Relaxed surfaces of W4O8I3Br7Li2 (P-1)

Miller indices refer to the conventional cell with roughly a = 19.6 Å, b = 7.7 Å, c = 7.4 Å, alpha = 90.0°, beta = 95.3°, gamma = 95.3°. A slab's termination, or an adsorbate's site, needn't be the most stable one. Unless it was free, the lattice is the bulk crystal's, which may come from another functional.

A (100) slab (14 Br, 6 I, 4 Li, 16 O and 8 W atoms), relaxed in r2SCAN+rVV10 with the first 20 atoms held:
48
Lattice="7.436 0 0 0.0025 7.6529 0 0 0 31.1365" pbc="T T F"
O 0.004 1.722 12.937
W 1.875 1.723 12.922
O 3.723 2.184 12.943
W 5.594 2.188 12.929
W 1.91 5.545 12.938
O 2.106 7.623 12.944
O 5.353 0.104 12.968
O 1.641 3.798 12.951
O 5.827 3.931 12.961
O 3.74 5.534 12.963
O 0.022 6.024 12.965
W 5.627 6.018 12.959
Br 5.562 5.795 15.423
I 1.869 1.916 15.608
I 5.6 1.953 15.616
I 1.829 5.764 15.619
I 3.779 0.061 18.619
I 0.007 3.872 18.622
I 3.739 3.909 18.63
Br 0.045 0.03 18.815
Li 5.583 1.914 7.349
Li 1.867 5.736 7.346
Li 5.585 5.74 7.344
Li 1.865 1.91 7.363
Br 0.005 3.827 7.357
Br 3.725 3.828 7.363
Br 0.007 7.651 7.364
Br 3.726 7.652 7.36
Br 1.877 1.946 10.471
Br 5.589 1.946 10.484
Br 1.83 5.772 10.492
Br 5.553 5.78 10.514
O 1.865 0.292 21.275
W 3.692 0.281 21.301
O 7.215 1.892 21.278
O 3.965 2.026 21.289
W 0.015 3.634 21.312
O 1.884 3.638 21.298
W 3.734 4.103 21.321
O 5.603 4.103 21.303
O 0.253 5.719 21.27
O 3.502 5.854 21.297
O 5.586 7.451 21.272
W 7.413 7.456 21.279
Br 0.052 0.038 23.723
Br 3.776 0.062 23.747
Br 0.016 3.871 23.757
Br 3.728 3.888 23.771

A (100) slab (14 Br, 6 I, 4 Li, 16 O and 8 W atoms), relaxed in r2SCAN+rVV10:
48
Lattice="7.436 0 0 0.0025 7.6529 0 0 0 31.2031" pbc="T T F"
I 5.59 1.923 7.365
I 1.838 5.693 7.364
I 5.557 5.754 7.372
Br 1.863 1.863 7.582
O 5.324 0.042 10.039
W 1.797 1.642 10.037
O 7.402 1.641 10.029
O 3.685 2.126 10.032
W 5.514 2.12 10.049
O 1.603 3.73 10.032
O 5.783 3.868 10.038
O 3.706 5.482 10.042
O 7.425 5.939 10.044
O 2.07 7.556 10.026
W 1.836 5.473 10.055
W 5.555 5.942 10.058
Br 1.87 1.88 12.481
Br 5.593 1.901 12.496
Br 1.838 5.709 12.501
Br 5.553 5.73 12.51
Br 0 0 15.602
Br 3.718 0 15.602
Li 1.858 1.91 15.62
Li 5.576 1.917 15.604
Br 0.001 3.826 15.602
Br 3.719 3.826 15.602
Li 1.863 5.736 15.599
Li 5.58 5.743 15.583
Br 1.886 1.922 18.693
Br 5.601 1.943 18.703
Br 1.845 5.752 18.707
Br 5.568 5.773 18.722
W 1.883 1.711 21.145
W 5.602 2.18 21.149
O 5.369 0.097 21.177
O 0.013 1.714 21.159
O 3.732 2.171 21.161
O 1.656 3.785 21.165
O 5.835 3.922 21.171
W 1.925 5.533 21.154
O 3.753 5.527 21.171
O 0.036 6.012 21.174
W 5.642 6.011 21.166
O 2.114 7.611 21.164
Br 5.575 5.79 23.621
I 1.881 1.899 23.831
I 5.6 1.96 23.839
I 1.849 5.73 23.838
